Relaxed structures from a DFT study of the bcc W(110) / Mo-terminated A15 Mo3Al(001) junction

They can include metastable forms and reference structures, such as a clean host or a free molecule. Learned potentials proposed many of the starting structures, and made any amorphous part.

The stack (16 Al, 48 Mo and 66 W atoms), relaxed in r2SCAN under constraints:
130
Lattice="6.9508 0 0 -0.5453 14.192 0 0 0 32" pbc="T T F"
W 2.215 0.507 6.5
W 6.644 1.521 6.5
W 4.123 2.534 6.5
W 1.601 3.548 6.5
W 6.031 4.562 6.5
W 3.509 5.575 6.5
W 0.988 6.589 6.5
W 5.417 7.603 6.5
W 2.896 8.617 6.5
W 0.375 9.63 6.5
W 4.804 10.644 6.5
W 2.283 11.658 6.5
W -0.239 12.671 6.5
W 4.191 13.685 6.5
W 0 0 8.747
W 4.429 1.014 8.747
W 1.908 2.027 8.747
W 6.337 3.041 8.747
W 3.816 4.055 8.747
W 1.295 5.069 8.747
W 5.724 6.082 8.747
W 3.203 7.096 8.747
W 0.681 8.11 8.747
W 5.111 9.123 8.747
W 2.589 10.137 8.747
W 0.068 11.151 8.747
W 4.497 12.165 8.747
W 1.976 13.178 8.747
W 2.22 0.502 10.995
W 6.656 1.515 10.996
W 4.128 2.532 10.99
W 1.6 3.55 10.99
W 6.031 4.562 10.972
W 3.511 5.574 10.99
W 0.983 6.592 10.99
W 5.406 7.608 10.996
W 2.89 8.622 10.995
W 0.372 9.63 11.01
W 4.805 10.648 11.016
W 2.283 11.658 11.02
W -0.239 12.667 11.016
W 4.194 13.685 11.01
W 1.947 2.03 13.213
W 6.339 3.038 13.19
W 3.82 4.032 13.218
W 1.291 5.092 13.218
W 5.723 6.086 13.189
W 3.164 7.094 13.213
W 5.097 9.133 13.24
W -0.531 14.182 13.24
W 4.431 1.039 13.251
W 0.68 8.085 13.251
W 2.57 10.137 13.256
W 0.051 11.154 13.28
W 4.515 12.162 13.28
W 1.995 13.179 13.256
W 6.03 4.562 15.337
W 6.724 1.622 15.376
W 1.634 3.567 15.389
W 3.476 5.557 15.389
W 5.337 7.502 15.376
W 2.221 0.518 15.453
W 2.89 8.606 15.452
W 0.317 9.516 15.462
W 2.283 11.657 15.488
W 4.249 13.8 15.462
Mo 4.778 10.63 15.559
Mo -0.212 12.686 15.559
Mo 4.235 2.644 16.131
Mo 0.875 6.48 16.132
Mo -0.083 3.617 17.722
Al 2.555 4.563 17.725
Mo 5.193 5.509 17.722
Mo 3.499 0.097 17.845
Al 6.075 0.914 17.753
Mo 1.742 1.917 17.751
Mo 3.367 7.208 17.75
Al 5.984 8.213 17.753
Mo 1.611 9.029 17.845
Mo -0.222 10.849 17.796
Mo 4.786 12.469 17.797
Al 2.281 11.66 18.013
Mo 4.332 2.763 18.847
Mo 0.777 6.362 18.847
Mo 4.111 9.878 18.849
Mo 0.451 13.44 18.85
Mo 5.315 0.125 20.196
Al 2.666 1.031 20.237
Mo 0.026 1.909 20.18
Mo 1.714 3.679 20.167
Al 6.03 4.563 20.197
Mo 3.395 5.447 20.167
Mo 5.083 7.217 20.18
Al 2.443 8.095 20.236
Mo -0.206 9.001 20.196
Al 5.757 11.659 20.22
Mo 1.442 10.758 20.292
Mo 3.121 12.56 20.292
Mo 4.362 2.794 21.437
Mo 0.747 6.331 21.437
Mo 4.091 9.884 21.409
Mo 0.472 13.434 21.409
Mo 3.59 0.126 22.658
Al 6.166 1.015 22.658
Mo 1.791 1.904 22.658
Mo -0.022 3.674 22.658
Al 2.554 4.563 22.658
Mo 5.131 5.452 22.658
Mo 3.317 7.222 22.658
Al 5.893 8.111 22.658
Mo 1.519 9 22.658
Mo -0.294 10.77 22.658
Al 2.282 11.659 22.658
Mo 4.858 12.548 22.658
Mo 4.36 2.789 23.889
Mo 0.749 6.337 23.889
Mo 4.088 9.885 23.889
Mo 0.476 13.433 23.889
Mo 5.332 0.124 25.127
Al 2.691 1.015 25.127
Mo 0.049 1.906 25.127
Mo 1.72 3.672 25.127
Al 6.03 4.563 25.127
Mo 3.388 5.454 25.127
Mo 5.06 7.22 25.127
Al 2.418 8.111 25.127
Mo -0.223 9.002 25.127
Mo 1.448 10.768 25.127
Al 5.757 11.659 25.127
Mo 3.116 12.55 25.127

The stack (16 Al, 48 Mo and 66 W atoms), relaxed in r2SCAN under constraints:
130
Lattice="6.9508 0 0 -0.5453 14.192 0 0 0 32" pbc="T T F"
W 2.215 0.507 6.5
W 6.644 1.521 6.5
W 4.123 2.534 6.5
W 1.601 3.548 6.5
W 6.031 4.562 6.5
W 3.509 5.575 6.5
W 0.988 6.589 6.5
W 5.417 7.603 6.5
W 2.896 8.617 6.5
W 0.375 9.63 6.5
W 4.804 10.644 6.5
W 2.283 11.658 6.5
W -0.239 12.671 6.5
W 4.191 13.685 6.5
W 0 0 8.747
W 4.429 1.014 8.747
W 1.908 2.027 8.747
W 6.337 3.041 8.747
W 3.816 4.055 8.747
W 1.295 5.069 8.747
W 5.724 6.082 8.747
W 3.203 7.096 8.747
W 0.681 8.11 8.747
W 5.111 9.123 8.747
W 2.589 10.137 8.747
W 0.068 11.151 8.747
W 4.497 12.165 8.747
W 1.976 13.178 8.747
W 2.216 0.502 11.016
W 6.648 1.521 11.008
W 4.128 2.529 10.993
W 1.612 3.543 10.995
W 6.035 4.559 10.99
W 3.506 5.578 10.99
W 0.987 6.589 10.972
W 5.418 7.602 10.992
W 2.89 8.619 10.991
W 0.363 9.635 10.995
W 4.8 10.649 10.998
W 2.282 11.658 11.011
W -0.237 12.675 11.015
W 4.192 13.684 11.02
W 1.922 2.018 13.238
W 6.338 3.066 13.247
W 3.852 4.057 13.211
W 1.292 5.065 13.187
W 5.723 6.059 13.218
W 3.196 7.121 13.218
W 0.676 8.113 13.191
W 5.07 9.123 13.217
W 0.059 11.161 13.238
W 4.449 1.013 13.254
W 2.59 10.112 13.251
W 4.483 12.161 13.263
W 1.964 13.181 13.283
W -0.526 14.19 13.274
W 0.976 6.586 15.337
W 4.127 2.548 15.443
W 1.674 3.646 15.375
W 3.531 5.591 15.386
W 5.374 7.578 15.391
W 0.289 9.53 15.371
W 6.701 1.628 15.457
Mo 4.808 10.641 15.463
W 2.233 11.535 15.466
W 4.202 13.691 15.491
Mo 2.24 0.521 15.562
W -0.247 12.665 15.553
Mo 6.126 4.658 16.127
Mo 2.761 8.491 16.147
Al 1.002 2.923 17.746
Mo 3.621 3.926 17.749
Mo 1.799 5.627 17.72
Al 4.437 6.57 17.724
Mo 0.122 7.518 17.723
Mo 5.244 9.212 17.749
Mo 0.253 0.284 17.788
Mo 5.372 2.103 17.836
Al 0.909 10.218 17.758
Mo 1.653 12.853 17.798
Mo 3.48 11.031 17.852
Al 4.149 13.671 18.013
Mo 6.213 4.772 18.845
Mo 2.656 8.368 18.849
Mo 5.98 11.883 18.827
Mo 2.869 1.258 18.858
Mo 0.24 2.134 20.191
Al 4.543 3.039 20.234
Mo 1.902 3.917 20.176
Mo 3.592 5.687 20.167
Al 0.956 6.57 20.196
Mo 5.272 7.456 20.166
Mo 0.007 9.226 20.182
Al 4.32 10.104 20.235
Mo 1.669 11.01 20.197
Al 0.679 13.665 20.216
Mo 5.543 0.375 20.288
Mo 3.317 12.766 20.291
Mo 2.893 1.249 21.408
Mo 6.239 4.802 21.435
Mo 2.622 8.34 21.436
Mo 5.967 11.893 21.405
Mo 0.329 0.364 22.656
Mo 5.466 2.134 22.656
Al 1.092 3.023 22.656
Mo 3.668 3.912 22.656
Mo 1.854 5.682 22.656
Al 4.431 6.571 22.656
Mo 0.056 7.46 22.656
Mo 5.194 9.23 22.656
Al 0.819 10.119 22.656
Mo 3.395 11.008 22.656
Mo 1.582 12.778 22.656
Al 4.158 13.667 22.656
Mo 2.897 1.249 23.887
Mo 6.236 4.797 23.887
Mo 2.625 8.345 23.887
Mo 5.964 11.893 23.887
Mo 5.537 0.366 25.125
Mo 0.258 2.132 25.125
Al 4.567 3.023 25.125
Mo 1.925 3.914 25.125
Mo 3.597 5.68 25.125
Al 0.955 6.571 25.125
Mo 5.264 7.462 25.125
Mo -0.015 9.228 25.125
Al 4.294 10.119 25.125
Mo 1.653 11.01 25.125
Mo 3.324 12.776 25.125
Al 0.683 13.667 25.125

The stack (16 Al, 48 Mo and 66 W atoms), relaxed in r2SCAN under constraints:
130
Lattice="6.9508 0 0 -0.5453 14.192 0 0 0 32" pbc="T T F"
W 2.215 0.507 6.5
W 6.644 1.521 6.5
W 4.123 2.534 6.5
W 1.601 3.548 6.5
W 6.031 4.562 6.5
W 3.509 5.575 6.5
W 0.988 6.589 6.5
W 5.417 7.603 6.5
W 2.896 8.617 6.5
W 0.375 9.63 6.5
W 4.804 10.644 6.5
W 2.283 11.658 6.5
W -0.239 12.671 6.5
W 4.191 13.685 6.5
W 0 0 8.747
W 4.429 1.014 8.747
W 1.908 2.027 8.747
W 6.337 3.041 8.747
W 3.816 4.055 8.747
W 1.295 5.069 8.747
W 5.724 6.082 8.747
W 3.203 7.096 8.747
W 0.681 8.11 8.747
W 5.111 9.123 8.747
W 2.589 10.137 8.747
W 0.068 11.151 8.747
W 4.497 12.165 8.747
W 1.976 13.178 8.747
W 2.218 0.51 11.016
W 6.646 1.519 11.021
W 4.125 2.53 11.016
W 1.605 3.548 11.008
W 6.036 4.557 10.994
W 3.52 5.57 10.995
W 0.992 6.587 10.99
W 5.414 7.605 10.99
W 2.895 8.617 10.972
W 0.376 9.629 10.992
W 4.799 10.647 10.992
W 2.272 11.663 10.995
W -0.242 12.677 10.998
W 4.191 13.684 11.012
W 3.831 4.045 13.24
W 1.296 5.093 13.248
W 5.759 6.085 13.213
W 3.2 7.093 13.188
W 0.681 8.086 13.219
W 5.104 9.148 13.22
W 2.585 10.141 13.192
W 0.028 11.151 13.218
W 1.968 13.188 13.239
W 4.418 1.016 13.283
W 1.928 2.026 13.275
W 6.358 3.04 13.255
W 4.499 12.139 13.252
W 6.392 14.188 13.264
W 2.884 8.614 15.338
W 6.035 4.575 15.444
W 3.582 5.674 15.376
W 5.438 7.619 15.388
W 0.331 9.606 15.392
W 2.197 11.558 15.373
W 6.656 1.526 15.491
W 1.659 3.656 15.458
Mo -0.234 12.668 15.464
W 4.142 13.563 15.467
W 2.207 0.501 15.554
Mo 4.149 2.549 15.564
Mo 1.083 6.686 16.13
Mo 4.668 10.519 16.152
Al 2.909 4.953 17.747
Mo 5.528 5.954 17.75
Mo 3.707 7.656 17.721
Al 6.344 8.599 17.725
Mo 2.029 9.546 17.724
Mo 0.201 11.241 17.75
Mo 4.105 0.689 17.8
Mo 2.16 2.312 17.789
Mo 0.328 4.131 17.837
Al 2.816 12.246 17.76
Mo 5.388 13.059 17.853
Al 6.599 1.508 18.013
Mo 1.169 6.8 18.846
Mo 0.935 13.911 18.827
Mo 4.774 3.287 18.859
Mo 4.563 10.396 18.85
Al 3.131 1.501 20.218
Mo 2.147 4.163 20.192
Al 6.45 5.067 20.235
Mo 3.81 5.946 20.177
Mo 5.499 7.716 20.168
Al 2.863 8.599 20.197
Mo 0.229 9.484 20.166
Mo 1.915 11.254 20.183
Al 6.228 12.133 20.236
Mo 3.577 13.038 20.198
Mo 5.77 0.602 20.292
Mo 0.499 2.403 20.288
Mo 4.8 3.277 21.409
Mo 1.195 6.83 21.437
Mo 4.529 10.368 21.437
Mo 0.924 13.922 21.406
Mo 4.035 0.615 22.657
Al 6.611 1.504 22.657
Mo 2.236 2.393 22.657
Mo 0.423 4.163 22.657
Al 2.999 5.052 22.657
Mo 5.575 5.941 22.657
Mo 3.762 7.711 22.657
Al 6.338 8.6 22.657
Mo 1.964 9.489 22.657
Mo 0.15 11.259 22.657
Al 2.727 12.148 22.657
Mo 5.303 13.037 22.657
Mo 4.805 3.278 23.888
Mo 1.193 6.826 23.888
Mo 4.532 10.374 23.888
Mo 0.921 13.922 23.888
Mo 5.777 0.613 25.126
Al 3.136 1.504 25.126
Mo 0.494 2.395 25.126
Mo 2.165 4.161 25.126
Al 6.475 5.052 25.126
Mo 3.833 5.943 25.126
Mo 5.504 7.709 25.126
Al 2.863 8.6 25.126
Mo 0.221 9.491 25.126
Mo 1.893 11.257 25.126
Al 6.202 12.148 25.126
Mo 3.561 13.039 25.126

The stack (16 Al, 48 Mo and 67 W atoms), relaxed in r2SCAN under constraints:
131
Lattice="6.9508 0 0 -0.5453 14.192 0 0 0 32" pbc="T T F"
W 2.215 0.507 6.5
W 6.644 1.521 6.5
W 4.123 2.534 6.5
W 1.601 3.548 6.5
W 6.031 4.562 6.5
W 3.509 5.575 6.5
W 0.988 6.589 6.5
W 5.417 7.603 6.5
W 2.896 8.617 6.5
W 0.375 9.63 6.5
W 4.804 10.644 6.5
W 2.283 11.658 6.5
W -0.239 12.671 6.5
W 4.191 13.685 6.5
W 0 0 8.747
W 4.429 1.014 8.747
W 1.908 2.027 8.747
W 6.337 3.041 8.747
W 3.816 4.055 8.747
W 1.295 5.069 8.747
W 5.724 6.082 8.747
W 3.203 7.096 8.747
W 0.681 8.11 8.747
W 5.111 9.123 8.747
W 2.589 10.137 8.747
W 0.068 11.151 8.747
W 4.497 12.165 8.747
W 1.976 13.178 8.747
W 2.225 0.51 10.986
W 6.644 1.523 10.988
W 4.123 2.534 10.974
W 1.602 3.546 10.988
W 6.02 4.558 10.986
W 3.487 5.581 11.001
W 0.971 6.599 10.996
W 5.409 7.596 11.007
W 2.888 8.609 11.005
W 0.375 9.63 11.01
W 4.812 10.652 11.005
W 2.291 11.664 11.007
W -0.222 12.662 10.997
W 4.213 13.68 11.001
W 0.036 0.028 13.176
W 4.442 1.025 13.2
W 1.912 2 13.229
W 6.334 3.069 13.229
W 3.804 4.043 13.199
W 1.259 5.04 13.176
W 5.666 6.034 13.228
W 5.106 9.097 13.2
W 2.593 10.163 13.202
W 2.035 13.227 13.228
W 3.148 7.114 13.295
W 0.65 8.1 13.287
W 0.098 11.16 13.288
W 4.553 12.147 13.295
W 6.686 1.572 15.437
W 4.123 2.535 15.376
W 1.561 3.498 15.437
W 3.359 5.429 15.435
W 0.713 6.347 15.381
W 0.037 12.914 15.381
W 4.342 13.832 15.435
W 5.234 7.379 15.505
W 0.367 9.625 15.493
W 3.851 9.631 15.485
W 2.469 11.885 15.507
Mo 2.373 0.672 16.326
Mo 5.873 4.398 16.326
Mo 2.363 7.847 16.567
Mo 5.337 11.416 16.569
Mo 4.99 1.616 17.808
Al 0.648 2.536 17.809
Mo 3.257 3.455 17.808
Mo 1.481 5.195 17.842
Mo 6.221 14.068 17.842
Al 4.103 6.114 17.87
Mo 6.663 7.019 17.889
Mo 4.822 8.769 17.932
Mo 2.881 10.495 17.933
Mo 1.039 12.245 17.89
Al 3.599 13.15 17.871
Al 0.376 9.632 18.055
Mo 2.415 0.758 18.97
Mo 5.832 4.313 18.97
Mo 2.24 7.831 19.082
Mo 5.463 11.432 19.083
Mo 6.76 1.65 20.281
Al 4.123 2.536 20.309
Mo 1.486 3.421 20.281
Mo 3.177 5.186 20.307
Al 0.524 6.062 20.338
Mo 4.845 6.968 20.333
Mo 2.857 12.295 20.333
Al 0.227 13.201 20.338
Mo 4.524 14.077 20.307
Mo 6.501 8.735 20.391
Al 3.851 9.631 20.364
Mo 1.201 10.528 20.391
Mo 2.452 0.77 21.57
Mo 5.795 4.3 21.57
Mo 2.186 7.846 21.603
Mo 5.515 11.417 21.604
Mo 5.023 1.646 22.788
Al 0.648 2.535 22.788
Mo 3.224 3.424 22.788
Mo 1.411 5.194 22.788
Al 3.987 6.083 22.788
Mo 6.563 6.972 22.788
Mo 4.75 8.742 22.788
Al 0.375 9.631 22.788
Mo 2.952 10.52 22.788
Mo 1.138 12.29 22.788
Al 3.714 13.179 22.788
Mo 6.291 14.068 22.788
Mo 2.454 0.761 24.018
Mo 5.793 4.309 24.018
Mo 2.181 7.857 24.018
Mo 5.52 11.405 24.018
Mo 6.765 1.644 25.256
Al 4.123 2.535 25.256
Mo 1.482 3.426 25.256
Mo 3.153 5.192 25.256
Al 0.512 6.083 25.256
Mo 4.821 6.974 25.256
Mo 6.492 8.74 25.256
Al 3.851 9.631 25.256
Mo 1.209 10.522 25.256
Mo 2.881 12.288 25.256
Al 0.239 13.179 25.256
Mo 4.548 14.07 25.256

The stack (16 Al, 48 Mo and 67 W atoms), relaxed in r2SCAN under constraints:
131
Lattice="6.9508 0 0 -0.5453 14.192 0 0 0 32" pbc="T T F"
W 2.215 0.507 6.5
W 6.644 1.521 6.5
W 4.123 2.534 6.5
W 1.601 3.548 6.5
W 6.031 4.562 6.5
W 3.509 5.575 6.5
W 0.988 6.589 6.5
W 5.417 7.603 6.5
W 2.896 8.617 6.5
W 0.375 9.63 6.5
W 4.804 10.644 6.5
W 2.283 11.658 6.5
W -0.239 12.671 6.5
W 4.191 13.685 6.5
W 0 0 8.747
W 4.429 1.014 8.747
W 1.908 2.027 8.747
W 6.337 3.041 8.747
W 3.816 4.055 8.747
W 1.295 5.069 8.747
W 5.724 6.082 8.747
W 3.203 7.096 8.747
W 0.681 8.11 8.747
W 5.111 9.123 8.747
W 2.589 10.137 8.747
W 0.068 11.151 8.747
W 4.497 12.165 8.747
W 1.976 13.178 8.747
W 2.199 0.502 10.999
W 6.635 1.518 11
W 4.119 2.54 10.982
W 1.604 3.551 11.018
W 6.051 4.561 10.996
W 3.523 5.581 11.001
W 1.004 6.595 11.001
W 5.42 7.611 10.997
W 2.903 8.618 10.99
W 0.381 9.63 11.001
W 4.798 10.642 10.995
W 2.264 11.659 11.004
W -0.251 12.671 10.993
W 4.188 13.668 10.984
W 4.412 0.945 13.13
W 1.883 2.016 13.237
W 3.849 4.059 13.23
W 5.765 6.127 13.181
W 3.223 7.115 13.243
W 0.7 8.101 13.249
W 5.123 9.163 13.245
W 2.596 10.146 13.218
W 0.03 11.144 13.211
W 6.348 3.041 13.265
W 1.341 5.114 13.263
W 4.457 12.127 13.252
W 1.931 13.192 13.26
W 6.391 14.19 13.273
W 3.926 2.174 15.252
W 6.282 4.777 15.369
W 3.672 5.678 15.446
W 2.951 8.674 15.401
W 0.382 9.656 15.434
W 2.187 11.612 15.437
W -0.374 12.603 15.41
W 6.51 1.489 15.502
W 1.73 3.671 15.52
W 5.501 7.677 15.465
W 4.049 13.584 15.494
Mo 1.221 6.829 16.303
Mo 4.733 10.617 16.263
Mo 1.844 0.177 16.394
Mo 4.8 3.546 17.004
Mo 3.853 7.882 17.837
Al 6.455 8.794 17.815
Mo 2.123 9.724 17.808
Mo 0.347 11.487 17.813
Al 2.962 12.414 17.835
Mo 4.25 0.869 17.904
Mo 5.644 6.145 17.886
Mo 5.548 13.317 17.863
Mo 2.349 2.585 17.98
Mo 0.493 4.35 17.981
Al 2.988 5.283 17.962
Al 6.794 1.732 18.069
Mo 1.279 7.048 19.007
Mo 4.703 10.597 18.959
Mo 1.126 14.117 19.038
Mo 4.931 3.519 19.297
Mo 5.638 7.945 20.307
Al 3.006 8.833 20.329
Mo 0.366 9.709 20.29
Mo 2.056 11.478 20.303
Al 6.357 12.349 20.34
Mo 3.724 13.25 20.32
Mo 5.935 0.816 20.412
Al 3.271 1.694 20.392
Mo 0.643 2.614 20.431
Mo 2.285 4.385 20.396
Al 6.621 5.317 20.395
Mo 3.953 6.183 20.369
Mo 1.342 7.071 21.602
Mo 4.679 10.592 21.586
Mo 1.064 14.12 21.607
Mo 4.943 3.504 21.686
Mo 4.179 0.836 22.82
Al 6.755 1.725 22.82
Mo 2.381 2.614 22.82
Mo 0.567 4.384 22.82
Al 3.144 5.273 22.82
Mo 5.72 6.162 22.82
Mo 3.907 7.932 22.82
Al 6.483 8.821 22.82
Mo 2.108 9.71 22.82
Mo 0.295 11.48 22.82
Al 2.871 12.369 22.82
Mo 5.447 13.258 22.82
Mo 4.949 3.499 24.051
Mo 1.338 7.047 24.051
Mo 4.677 10.595 24.051
Mo 1.065 14.143 24.051
Mo 5.921 0.834 25.289
Al 3.28 1.725 25.289
Mo 0.638 2.616 25.289
Mo 2.31 4.382 25.289
Al 6.619 5.273 25.289
Mo 3.978 6.164 25.289
Mo 5.649 7.93 25.289
Al 3.007 8.821 25.289
Mo 0.366 9.712 25.289
Mo 2.037 11.478 25.289
Al 6.346 12.369 25.289
Mo 3.705 13.26 25.289

One of the parted halves (70 W atoms), relaxed in r2SCAN with the first 28 atoms held:
70
Lattice="6.9508 0 0 -0.5453 14.192 0 0 0 32" pbc="T T F"
W 2.215 0.507 6.5
W 6.644 1.521 6.5
W 4.123 2.534 6.5
W 1.601 3.548 6.5
W 6.031 4.562 6.5
W 3.509 5.575 6.5
W 0.988 6.589 6.5
W 5.417 7.603 6.5
W 2.896 8.617 6.5
W 0.375 9.63 6.5
W 4.804 10.644 6.5
W 2.283 11.658 6.5
W -0.239 12.671 6.5
W 4.191 13.685 6.5
W 0 0 8.747
W 4.429 1.014 8.747
W 1.908 2.027 8.747
W 6.337 3.041 8.747
W 3.816 4.055 8.747
W 1.295 5.069 8.747
W 5.724 6.082 8.747
W 3.203 7.096 8.747
W 0.681 8.11 8.747
W 5.111 9.123 8.747
W 2.589 10.137 8.747
W 0.068 11.151 8.747
W 4.497 12.165 8.747
W 1.976 13.178 8.747
W 2.215 0.507 10.996
W 6.645 1.52 10.996
W 4.123 2.534 10.996
W 1.602 3.548 10.996
W 6.031 4.561 10.996
W 3.51 5.575 10.996
W 0.988 6.589 10.996
W 5.418 7.602 10.996
W 2.896 8.616 10.996
W 0.375 9.63 10.996
W 4.804 10.643 10.996
W 2.283 11.657 10.996
W -0.238 12.671 10.996
W 4.191 13.684 10.996
W 0.001 -0.001 13.248
W 4.43 1.013 13.248
W 1.909 2.026 13.248
W 6.338 3.04 13.248
W 3.817 4.054 13.248
W 1.295 5.068 13.248
W 5.725 6.081 13.248
W 3.203 7.095 13.248
W 0.682 8.109 13.248
W 5.112 9.123 13.248
W 2.59 10.136 13.248
W 0.069 11.15 13.248
W 4.498 12.164 13.248
W 1.977 13.177 13.248
W 2.216 0.505 15.417
W 6.645 1.519 15.418
W 4.124 2.534 15.417
W 1.602 3.546 15.417
W 6.032 4.561 15.417
W 3.51 5.574 15.417
W 0.989 6.588 15.418
W 5.418 7.602 15.418
W 2.897 8.615 15.417
W 0.375 9.629 15.418
W 4.805 10.643 15.417
W 2.283 11.655 15.417
W -0.238 12.67 15.418
W 4.192 13.684 15.418

One of the parted halves (16 Al and 48 Mo atoms), relaxed in r2SCAN with the first 28 atoms held:
64
Lattice="6.9508 0 0 -0.5453 14.192 0 0 0 32" pbc="T T F"
Mo 3.59 0.126 22.658
Al 6.166 1.015 22.658
Mo 1.791 1.904 22.658
Mo -0.022 3.674 22.658
Al 2.554 4.563 22.658
Mo 5.131 5.452 22.658
Mo 3.317 7.222 22.658
Al 5.893 8.111 22.658
Mo 1.519 9 22.658
Mo -0.294 10.77 22.658
Al 2.282 11.659 22.658
Mo 4.858 12.548 22.658
Mo 4.36 2.789 23.889
Mo 0.749 6.337 23.889
Mo 4.088 9.885 23.889
Mo 0.476 13.433 23.889
Mo 5.332 0.124 25.127
Al 2.691 1.015 25.127
Mo 0.049 1.906 25.127
Mo 1.72 3.672 25.127
Al 6.03 4.563 25.127
Mo 3.388 5.454 25.127
Mo 5.06 7.22 25.127
Al 2.418 8.111 25.127
Mo -0.223 9.002 25.127
Mo 1.448 10.768 25.127
Al 5.757 11.659 25.127
Mo 3.116 12.55 25.127
Mo 4.136 2.562 16.656
Mo 0.974 6.559 16.656
Mo 3.859 9.654 16.655
Mo 0.706 13.66 16.655
Al 6.168 1.014 17.589
Al 2.555 4.561 17.595
Al 5.894 8.11 17.589
Al 2.283 11.658 17.596
Mo 3.589 0.122 17.791
Mo 1.794 1.906 17.791
Mo -0.037 3.675 17.83
Mo 5.146 5.45 17.829
Mo 3.316 7.218 17.79
Mo 1.521 9.002 17.791
Mo -0.309 10.77 17.83
Mo 4.874 12.546 17.83
Mo 4.367 2.795 18.946
Mo 0.743 6.329 18.946
Mo 4.094 9.891 18.945
Mo 0.47 13.426 18.945
Mo 5.335 0.132 20.171
Al 2.691 1.015 20.221
Mo 0.046 1.898 20.171
Mo 1.727 3.677 20.168
Al 6.03 4.563 20.232
Mo 3.382 5.448 20.168
Mo 5.063 7.228 20.171
Al 2.418 8.111 20.221
Mo -0.226 8.993 20.171
Mo 1.454 10.773 20.168
Al 5.757 11.659 20.232
Mo 3.11 12.544 20.168
Mo 4.366 2.794 21.487
Mo 0.743 6.331 21.487
Mo 4.094 9.891 21.487
Mo 0.47 13.427 21.487
